Relaxed crystal structures

BaTiB2O6 (Pmn21), relaxed in r2SCAN:
{"group": "Pmn2_1", "cell": {"a": 6.983, "b": 3.999, "c": 9.095}, "sites": [["Ba", "2a", 0, 0.0653, 0], ["Ti", "2a", 0, 0.2618, 0.3986], ["B", "4b", 0.1761, 0.5057, 0.6816], ["O", "2a", 0, 0.4736, 0.7576], ["O", "2a", 0, 0.8354, 0.4051], ["O", "4b", 0.2071, 0.3555, 0.5506], ["O", "4b", 0.1943, 0.2919, 0.2453]]}

FrTaB2O6 (Pmn21), relaxed in r2SCAN:
{"group": "Pmn2_1", "cell": {"a": 7.639, "b": 3.927, "c": 9.856}, "sites": [["Fr", "2a", 0, 0.0077, 0], ["Ta", "2a", 0, 0.4591, 0.3841], ["B", "4b", 0.162, 0.5028, 0.6736], ["O", "2a", 0, 0.5103, 0.7395], ["O", "2a", 0, 0.9823, 0.3807], ["O", "4b", 0.1737, 0.484, 0.5368], ["O", "4b", 0.1922, 0.4842, 0.2515]]}

BaZrB2O6 (Pmn21), relaxed in r2SCAN:
{"group": "Pmn2_1", "cell": {"a": 6.898, "b": 4.07, "c": 9.705}, "sites": [["Ba", "2a", 0, 0.1235, 0], ["Zr", "2a", 0, 0.3054, 0.3954], ["B", "4b", 0.1792, 0.4782, 0.6745], ["O", "2a", 0, 0.4029, 0.7372], ["O", "2a", 0, 0.819, 0.4109], ["O", "4b", 0.2306, 0.3488, 0.5504], ["O", "4b", 0.2071, 0.3035, 0.2412]]}

La3O3(BO3) (Pmn21), relaxed in r2SCAN:
{"group": "Pmn2_1", "cell": {"a": 12.965, "b": 7.167, "c": 3.915}, "sites": [["La", "2a", 0, 0.2009, 0], ["La", "4b", 0.3431, 0.1532, 0.0346], ["B", "2a", 0, 0.6003, 0.1501], ["O", "2a", 0, 1.0139, 0.5021], ["O", "4b", 0.3309, -0.0657, 0.5168], ["O", "2a", 0, 0.457, 0.3857], ["O", "4b", 0.0931, 0.6722, 0.0363]]}

CsPaB2O6 (Pmn21), relaxed in r2SCAN:
{"group": "Pmn2_1", "cell": {"a": 7.822, "b": 4.22, "c": 10.414}, "sites": [["Cs", "2a", 0, 0.0517, 0], ["Pa", "2a", 0, 0.3971, 0.3991], ["B", "4b", 0.1613, 0.5169, 0.6843], ["O", "2a", 0, 0.536, 0.7422], ["O", "2a", 0, 0.8966, 0.3988], ["O", "4b", 0.1835, 0.4137, 0.5616], ["O", "4b", 0.2041, 0.3885, 0.257]]}
